Relaxed structures: P-6m2 WC(10-10) on R-3m CaCN2(01-12)

12 cells of WC(10-10) on 5 of CaCN2(01-12), with [1-21-1] along [4-3-11]; the film is strained by +0.7% and −0.8% in the plane and +0.1% along its normal. The learned potential PET-MAD placed the film on the substrate, for up to three pairs of terminations. DFT then relaxed up to 6 Å on each side of the interface, with the rest of the substrate held and the rest of the film rigid, and the same atoms of each slab alone.

The interface (95 C, 35 Ca, 70 N and 60 W atoms), relaxed in r2SCAN+rVV10:
260
Lattice="-7.3338 5.3789 0 -3.6669 -10.7578 0 0 0 44.8" pbc="T T F"
N -5.499 -9.076 6.777
N -9.165 -3.698 6.777
N -5.499 -3.697 6.777
N -1.832 -3.697 6.777
N -5.499 1.681 6.777
C -9.165 -4.857 7.141
C -5.498 -4.857 7.141
C -1.831 -4.857 7.141
C -5.498 0.521 7.141
C -1.831 0.521 7.141
Ca -7.33 -7.609 7.218
Ca -3.664 -7.609 7.218
Ca -7.33 -2.231 7.218
Ca -3.664 -2.231 7.218
Ca -7.33 3.148 7.218
N -9.164 -6.034 7.531
N -5.497 -6.034 7.531
N -9.164 -0.655 7.531
N -5.497 -0.655 7.531
N -1.83 -0.655 7.531
N -7.334 -7.792 9.619
N -3.667 -7.792 9.619
N -7.334 -2.413 9.619
N -3.667 -2.413 9.619
N -7.334 2.966 9.619
Ca -9.166 -6.234 10.038
Ca -5.499 -6.234 10.038
Ca -9.165 -0.855 10.038
Ca -5.499 -0.855 10.038
Ca -1.832 -0.855 10.038
C -3.667 -8.927 10.079
C -7.334 -3.548 10.079
C -3.667 -3.548 10.079
C -7.334 1.831 10.079
C -3.667 1.831 10.079
N -3.666 -10.062 10.541
N -7.333 -4.683 10.541
N -3.666 -4.683 10.541
N -7.333 0.696 10.541
N -3.666 0.696 10.541
N -9.167 -6.558 12.499
N -5.5 -6.558 12.499
N -9.167 -1.179 12.499
N -5.5 -1.179 12.499
N -1.833 -1.179 12.499
Ca -3.667 -10.379 12.983
C -5.5 -7.689 12.983
Ca -7.334 -5 12.983
Ca -3.667 -5 12.983
C -9.167 -2.31 12.983
C -5.5 -2.31 12.983
C -1.834 -2.31 12.983
Ca -7.334 0.379 12.983
Ca -3.667 0.379 12.983
C -5.5 3.069 12.983
N -5.5 -8.82 13.467
N -9.167 -3.441 13.467
N -5.5 -3.441 13.467
N -1.834 -3.441 13.467
N -5.5 1.938 13.467
N -3.667 -10.687 15.418
N -7.334 -5.308 15.418
N -3.667 -5.308 15.418
N -7.334 0.071 15.418
N -3.667 0.071 15.418
Ca -5.5 -9.129 15.902
C -7.334 -6.439 15.902
C -3.667 -6.439 15.902
Ca -9.167 -3.75 15.902
Ca -5.5 -3.75 15.902
Ca -1.834 -3.75 15.902
C -7.334 -1.06 15.902
C -3.667 -1.06 15.902
Ca -5.5 1.629 15.902
C -7.334 4.319 15.902
N -7.334 -7.57 16.386
N -3.667 -7.57 16.386
N -7.334 -2.191 16.386
N -3.667 -2.191 16.386
N -7.334 3.188 16.386
N -9.167 -4.058 18.337
N -5.5 -4.058 18.337
N -1.833 -4.058 18.337
N -5.5 1.321 18.337
N -1.833 1.321 18.337
Ca -7.334 -7.879 18.821
Ca -3.667 -7.879 18.821
C -9.167 -5.189 18.821
C -5.5 -5.189 18.821
C -1.834 -5.189 18.821
Ca -7.334 -2.5 18.821
Ca -3.667 -2.5 18.821
C -5.5 0.19 18.821
C -1.833 0.19 18.821
Ca -7.334 2.879 18.821
N -9.167 -6.32 19.306
N -5.5 -6.32 19.306
N -9.167 -0.941 19.306
N -5.5 -0.941 19.306
N -1.833 -0.941 19.306
N -3.638 -8.162 21.255
N -7.323 -2.816 21.279
N -3.665 -2.794 21.288
N -7.348 2.602 21.262
N -3.68 2.577 21.259
C -3.657 -9.294 21.728
Ca -9.184 -6.588 21.68
Ca -5.485 -6.631 21.713
C -7.321 -3.968 21.706
C -3.673 -3.946 21.719
Ca -9.138 -1.198 21.737
Ca -1.843 -1.206 21.735
C -7.306 1.474 21.749
Ca -5.497 -1.23 21.752
C -3.683 1.474 21.799
N -7.321 -5.121 22.128
N -3.677 -5.095 22.148
N -3.683 -10.425 22.205
N -7.262 0.349 22.237
N -3.683 0.372 22.343
N -5.51 3.811 24.107
N -5.544 -7.178 24.218
N -9.174 -1.408 24.168
N -5.545 -1.411 24.2
N -1.768 -1.326 24.154
C -5.521 -2.641 24.335
N -5.489 -3.847 24.438
C -9.136 -2.624 24.371
C -1.78 -2.546 24.358
N -1.795 -3.74 24.545
Ca -7.296 -5.264 24.595
N -9.103 -3.822 24.558
Ca -10.937 -5.279 24.656
Ca -3.612 -5.227 24.655
Ca -3.667 -0.093 24.737
Ca -7.403 0.053 24.718
C -5.548 -8.142 24.93
C -5.225 2.95 24.889
N -5.525 -9.234 25.582
N -4.901 2.01 25.657
C -2.019 1.412 27.07
C -4.792 2.212 27.12
C -7.518 -5.846 27.26
C -10.294 -4.929 27.292
C -3.859 -4.037 27.302
C -2.934 -1.299 27.318
C -5.661 -0.399 27.322
C -8.417 0.435 27.291
C -7.515 3.153 27.336
C -4.76 -6.724 27.355
C -6.612 -3.112 27.352
C -9.357 -2.22 27.401
W -2.019 -3.13 27.943
W -3.834 -8.487 27.985
W -6.598 -7.565 27.962
W -2.933 -5.813 27.991
W -5.686 -4.905 27.975
W -8.438 -4.014 27.96
W -4.769 -2.241 27.971
W -7.519 -1.342 27.993
W -1.102 -0.45 27.97
W -3.869 0.424 27.988
W -6.629 1.339 27.986
W -5.696 4.064 27.966
C -4.321 -9.845 29.649
C -3.392 1.811 29.633
C -3.395 -7.164 29.691
C -6.146 -6.264 29.668
C -8.897 -5.366 29.655
C -2.471 -4.465 29.664
C -5.226 -3.572 29.666
C -7.98 -2.685 29.679
C -1.563 -1.783 29.662
C -4.311 -0.888 29.678
C -7.059 0.012 29.679
C -6.137 2.701 29.656
W -5.229 -8.058 30.502
W -7.976 -7.159 30.495
W -4.309 -5.366 30.507
W -7.062 -4.471 30.503
W -9.812 -3.577 30.506
W -3.391 -2.679 30.501
W -6.143 -1.782 30.511
W -8.894 -0.883 30.511
W -2.478 0.013 30.501
W -5.224 0.91 30.505
W -7.977 1.806 30.502
W -7.062 4.495 30.497
C -4.768 -6.712 32.183
C -7.518 -5.816 32.183
C -10.268 -4.919 32.183
C -3.851 -4.023 32.183
C -6.601 -3.126 32.183
C -9.351 -2.23 32.183
C -2.934 -1.333 32.183
C -5.685 -0.437 32.183
C -8.435 0.46 32.183
C -2.018 1.356 32.183
C -4.768 2.253 32.183
C -7.518 3.149 32.183
W -3.854 -8.503 33.024
W -6.604 -7.607 33.024
W -2.937 -5.814 33.024
W -5.688 -4.917 33.024
W -8.438 -4.021 33.024
W -2.021 -3.124 33.024
W -4.771 -2.228 33.024
W -7.521 -1.331 33.024
W -1.104 -0.435 33.024
W -3.854 0.462 33.024
W -6.604 1.358 33.024
W -5.688 4.048 33.024
C -4.314 -9.85 34.697
C -3.397 -7.161 34.697
C -6.148 -6.264 34.697
C -8.898 -5.368 34.697
C -2.481 -4.471 34.697
C -5.231 -3.575 34.697
C -7.981 -2.678 34.697
C -1.564 -1.782 34.697
C -4.314 -0.885 34.697
C -7.064 0.011 34.697
C -3.397 1.804 34.697
C -6.147 2.701 34.697
W -5.23 -8.054 35.553
W -7.98 -7.158 35.553
W -4.313 -5.365 35.553
W -7.063 -4.468 35.553
W -9.813 -3.572 35.553
W -3.396 -2.675 35.553
W -6.146 -1.779 35.553
W -8.896 -0.882 35.553
W -2.479 0.014 35.553
W -5.229 0.911 35.553
W -7.98 1.807 35.553
W -7.063 4.497 35.553
C -4.775 -6.711 37.258
C -7.525 -5.814 37.258
C -10.275 -4.918 37.258
C -3.858 -4.021 37.258
C -6.608 -3.125 37.258
C -9.358 -2.228 37.258
C -2.941 -1.332 37.258
C -5.692 -0.435 37.258
C -8.442 0.461 37.258
C -2.025 1.358 37.258
C -4.775 2.254 37.258
C -7.525 3.151 37.258
W -3.857 -8.503 37.988
W -6.607 -7.606 37.988
W -2.941 -5.813 37.988
W -5.691 -4.917 37.988
W -8.441 -4.02 37.988
W -2.024 -3.124 37.988
W -4.774 -2.227 37.988
W -7.524 -1.331 37.988
W -1.107 -0.434 37.988
W -3.857 0.462 37.988
W -6.607 1.359 37.988
W -5.691 4.048 37.988

The strained slab of P-6m2 WC(10-10) alone (60 C and 60 W atoms), relaxed in r2SCAN+rVV10:
120
Lattice="-7.3338 5.3789 0 -3.6669 -10.7578 0 0 0 24" pbc="T T F"
C -4.762 -6.703 6.671
C -7.512 -5.807 6.671
C -10.263 -4.91 6.671
C -3.846 -4.014 6.671
C -6.596 -3.117 6.671
C -9.346 -2.221 6.671
C -2.929 -1.324 6.671
C -5.679 -0.428 6.671
C -8.429 0.469 6.671
C -2.012 1.365 6.671
C -4.762 2.262 6.671
C -7.513 3.158 6.671
W -3.846 -8.496 7.285
W -6.596 -7.6 7.285
W -2.929 -5.807 7.285
W -5.679 -4.91 7.285
W -8.429 -4.014 7.285
W -2.012 -3.117 7.285
W -4.763 -2.221 7.285
W -7.513 -1.324 7.285
W -1.096 -0.428 7.285
W -3.846 0.469 7.285
W -6.596 1.365 7.285
W -5.679 4.055 7.285
C -4.304 -9.841 8.998
C -3.388 -7.152 8.998
C -6.138 -6.255 8.998
C -8.888 -5.359 8.998
C -2.471 -4.462 8.998
C -5.221 -3.566 8.998
C -7.971 -2.669 8.998
C -1.554 -1.773 8.998
C -4.304 -0.876 8.998
C -7.054 0.02 8.998
C -3.388 1.813 8.998
C -6.138 2.71 8.998
W -5.221 -8.048 9.828
W -7.971 -7.152 9.828
W -4.304 -5.359 9.828
W -7.054 -4.462 9.828
W -9.804 -3.566 9.828
W -3.387 -2.669 9.828
W -6.137 -1.773 9.828
W -8.888 -0.876 9.828
W -2.471 0.02 9.828
W -5.221 0.917 9.828
W -7.971 1.813 9.828
W -7.054 4.503 9.828
C -4.761 -6.704 11.507
C -7.511 -5.808 11.507
C -10.262 -4.911 11.507
C -3.845 -4.015 11.507
C -6.595 -3.118 11.507
C -9.345 -2.222 11.507
C -2.928 -1.325 11.507
C -5.678 -0.429 11.507
C -8.428 0.468 11.507
C -2.011 1.364 11.507
C -4.761 2.261 11.507
C -7.511 3.157 11.507
W -3.848 -8.495 12.348
W -6.598 -7.599 12.348
W -2.931 -5.806 12.348
W -5.681 -4.909 12.348
W -8.431 -4.013 12.348
W -2.014 -3.116 12.348
W -4.764 -2.22 12.348
W -7.514 -1.323 12.348
W -1.097 -0.427 12.348
W -3.848 0.47 12.348
W -6.598 1.366 12.348
W -5.681 4.056 12.348
C -4.307 -9.842 14.02
C -3.391 -7.153 14.02
C -6.141 -6.256 14.02
C -8.891 -5.36 14.02
C -2.474 -4.463 14.02
C -5.224 -3.567 14.02
C -7.974 -2.67 14.02
C -1.557 -1.774 14.02
C -4.307 -0.877 14.02
C -7.058 0.019 14.02
C -3.391 1.812 14.02
C -6.141 2.709 14.02
W -5.223 -8.046 14.877
W -7.973 -7.149 14.877
W -4.306 -5.357 14.877
W -7.056 -4.46 14.877
W -9.807 -3.564 14.877
W -3.389 -2.667 14.877
W -6.14 -1.771 14.877
W -8.89 -0.874 14.877
W -2.473 0.022 14.877
W -5.223 0.919 14.877
W -7.973 1.815 14.877
W -7.056 4.505 14.877
C -4.768 -6.702 16.582
C -7.518 -5.806 16.582
C -10.269 -4.909 16.582
C -3.851 -4.013 16.582
C -6.602 -3.116 16.582
C -9.352 -2.22 16.582
C -2.935 -1.324 16.582
C -5.685 -0.427 16.582
C -8.435 0.47 16.582
C -2.018 1.366 16.582
C -4.768 2.262 16.582
C -7.518 3.159 16.582
W -3.851 -8.495 17.311
W -6.601 -7.598 17.311
W -2.934 -5.805 17.311
W -5.684 -4.909 17.311
W -8.434 -4.012 17.311
W -2.017 -3.116 17.311
W -4.767 -2.219 17.311
W -7.518 -1.323 17.311
W -1.1 -0.426 17.311
W -3.851 0.47 17.311
W -6.601 1.367 17.311
W -5.684 4.056 17.311
